Relaxed surfaces of Cu7Ge3 (C2/m)

Miller indices refer to the conventional cell with roughly a = 13.5 Å, b = 3.8 Å, c = 5.4 Å, beta = 102.6°. A slab's termination, or an adsorbate's site, needn't be the most stable one. Unless it was free, the lattice is the bulk crystal's, which may come from another functional.

A (11-2) slab (35 Cu and 15 Ge atoms), relaxed in r2SCAN:
50
Lattice="6.9646 0 0 2.9845 8.5528 0 0 0 22.9102" pbc="T T F"
Ge 5.598 3.798 6.93
Ge 9.426 7.12 7.047
Ge 3.324 1.884 7.095
Cu 5.877 1.199 7.194
Cu 3.002 4.452 7.246
Cu 7.569 5.425 7.196
Cu 4.916 6.248 7.227
Cu 6.954 8.032 7.168
Cu 1.382 0.192 7.258
Cu 7.936 2.863 7.254
Ge 6.539 6.607 9.139
Cu 4.877 2.298 9.238
Cu 2.951 0.551 9.347
Ge 7.407 1.404 9.265
Cu 6.879 4.01 9.317
Cu 1.998 5.683 9.331
Cu 8.515 8.231 9.291
Cu 2.391 3.076 9.367
Ge 4.401 4.744 9.361
Cu 3.946 7.331 9.398
Ge 4.508 0.85 11.341
Cu 6.446 2.537 11.396
Cu 5.896 5.122 11.45
Cu 7.91 6.825 11.408
Cu 1.922 1.64 11.502
Cu 3.936 3.343 11.46
Ge 8.398 4.232 11.455
Cu 3.385 5.928 11.514
Cu 9.89 8.509 11.455
Ge 5.323 7.615 11.569
Cu 5.886 1.134 13.513
Ge 5.43 3.721 13.549
Cu 7.44 5.389 13.543
Cu 1.317 0.234 13.619
Cu 7.834 2.782 13.579
Cu 2.952 4.455 13.594
Ge 9.389 7.061 13.646
Cu 6.88 7.914 13.564
Cu 4.955 6.167 13.672
Ge 3.293 1.858 13.771
Cu 2.878 0.433 15.743
Cu 4.916 2.217 15.684
Cu 2.263 3.04 15.715
Cu 6.829 4.013 15.664
Cu 8.861 5.602 15.656
Cu 3.954 7.266 15.716
Cu 8.449 8.273 15.653
Ge 6.508 6.581 15.816
Ge 7.371 1.345 15.863
Ge 4.234 4.667 15.98

A (510) slab (35 Cu and 15 Ge atoms), relaxed in r2SCAN:
50
Lattice="5.2649 0 0 -1.3678 11.3199 0 0 0 22.8437" pbc="T T F"
Ge 0.142 1.44 6.923
Ge 3.768 3.964 7.041
Ge 1.273 8.363 7.028
Cu 2.689 1.617 7.221
Cu 1.177 3.75 7.164
Cu -0.098 6.065 7.187
Cu 2.524 6.164 7.225
Cu 3.899 8.311 7.152
Cu 0.055 10.574 7.159
Cu 2.622 10.638 7.208
Cu -0.132 3.041 9.231
Ge 1.252 5.311 9.234
Cu 0.029 7.575 9.228
Ge 4.027 9.805 9.177
Cu 1.233 0.831 9.279
Ge 3.835 0.868 9.325
Cu 2.556 3.126 9.314
Cu 3.884 5.306 9.292
Cu 2.621 7.631 9.326
Cu 1.322 9.849 9.328
Ge 4.007 6.793 11.319
Cu 5.198 0.041 11.41
Ge 1.265 2.32 11.422
Cu 3.897 2.32 11.422
Cu -0.022 4.534 11.383
Cu 2.596 4.598 11.434
Cu 1.288 6.851 11.441
Cu -0.126 9.109 11.403
Cu 2.551 0.105 11.461
Ge 2.42 9.166 11.525
Cu -0.026 1.513 13.53
Ge 3.959 3.771 13.518
Cu -0.161 6.11 13.516
Cu 3.805 8.328 13.517
Cu 2.661 1.599 13.613
Cu 1.296 3.809 13.565
Cu 1.133 8.384 13.616
Ge -0.09 10.649 13.609
Cu 2.543 10.654 13.551
Ge 2.399 6.154 13.667
Cu -0.16 3.023 15.622
Cu 3.804 5.321 15.636
Cu 3.902 9.795 15.618
Cu 1.352 0.889 15.679
Cu 1.107 5.386 15.685
Cu 2.527 7.648 15.691
Cu 1.26 9.895 15.656
Ge 4.026 0.675 15.803
Ge -0.111 7.596 15.815
Ge 2.387 3.199 15.92

A (100) slab (28 Cu and 12 Ge atoms), relaxed in r2SCAN with the first 12 atoms held:
40
Lattice="5.2649 0 0 0 7.3714 0 0 0 27.3956" pbc="T T F"
Ge 2.633 0 12.263
Ge 2.633 3.686 12.263
Cu 5.184 0 12.367
Cu 5.184 3.686 12.367
Cu 3.771 1.843 13.646
Cu 3.771 5.529 13.646
Ge 1.057 1.843 13.75
Ge 1.057 5.529 13.75
Cu 2.457 0 14.969
Cu 5.081 0 15.035
Cu 2.457 3.686 14.969
Cu 5.081 3.686 15.035
Ge 2.432 0 7.274
Cu 5.123 0 7.325
Cu 1.195 1.81 8.494
Cu 3.747 1.784 8.453
Cu 1.195 5.562 8.494
Cu 3.747 5.588 8.453
Ge 5.097 3.686 9.355
Cu 2.487 3.686 9.613
Ge 5.136 0 9.786
Cu 2.483 0 9.851
Cu 3.888 1.916 10.982
Cu 3.888 5.455 10.982
Cu 1.216 1.916 11.055
Cu 1.216 5.455 11.055
Cu 1.163 1.894 16.317
Ge 3.799 1.878 16.298
Cu 1.163 5.478 16.317
Ge 3.799 5.493 16.298
Cu 2.46 0 17.446
Cu 5.157 0 17.552
Cu 2.476 3.686 17.667
Cu 5.125 3.686 17.73
Cu 3.774 1.818 18.841
Cu 3.774 5.553 18.841
Ge 1.136 1.861 18.946
Ge 1.136 5.51 18.946
Cu 2.387 0 19.934
Ge 4.891 0 20.221

A (001) slab (42 Cu and 18 Ge atoms), relaxed in r2SCAN with the first 26 atoms held:
60
Lattice="6.9646 0 0 -1.9505 7.1087 0 0 0 29.6038" pbc="T T F"
Cu 4.047 1.111 11.663
Cu 3.072 4.665 11.663
Ge 1.551 0.426 12.225
Ge 0.576 3.98 12.225
Cu 5.044 3.295 12.786
Cu 4.069 6.849 12.786
Cu 2.505 2.598 13.228
Cu 1.53 6.153 13.228
Cu 0.074 1.931 13.803
Cu -0.901 5.486 13.803
Ge 4.45 1.221 14.182
Ge 3.475 4.775 14.182
Cu 2.068 0.567 14.802
Cu 1.093 4.122 14.802
Ge 5.676 3.468 15.422
Ge 4.7 7.023 15.422
Cu 3.087 2.758 15.8
Cu 2.111 6.312 15.8
Cu 0.656 2.091 16.376
Cu -0.32 5.645 16.376
Cu 5.081 1.394 16.818
Cu 4.106 4.949 16.818
Ge 2.585 0.709 17.379
Ge 1.61 4.264 17.379
Cu 0.089 0.024 17.941
Cu -0.887 3.579 17.941
Ge 1.088 4.164 7.294
Ge 4.738 7.032 7.497
Cu 1 1.955 8.145
Cu 0.003 6.047 8.107
Cu 2.535 5.932 8.192
Cu 3.024 3.368 8.447
Ge 3.189 0.926 8.721
Cu 5.574 1.707 8.731
Cu 4.844 5.007 8.791
Cu 0.019 3.836 9.593
Cu 0.907 0.238 9.872
Ge 4.517 3.181 10.349
Ge 3.558 6.687 10.303
Cu 1.101 6.013 10.548
Cu 1.993 2.483 10.639
Cu -0.475 1.825 11.216
Cu -1.355 5.319 11.287
Cu 2.565 6.479 18.317
Cu 3.636 2.864 18.387
Cu 1.168 2.206 18.965
Cu 0.109 5.785 19.056
Ge 5.609 1.508 19.255
Ge 4.617 5.111 19.301
Cu 2.254 4.451 19.732
Cu 3.141 0.853 20.011
Cu 3.331 6.79 20.812
Cu 4.552 2.982 20.873
Ge -0.028 3.763 20.883
Cu 0.137 1.321 21.157
Cu -1.324 5.866 21.411
Cu 2.161 2.734 21.459
Cu 1.208 5.751 21.497
Ge 3.437 4.766 22.106
Ge 2.073 0.525 22.31
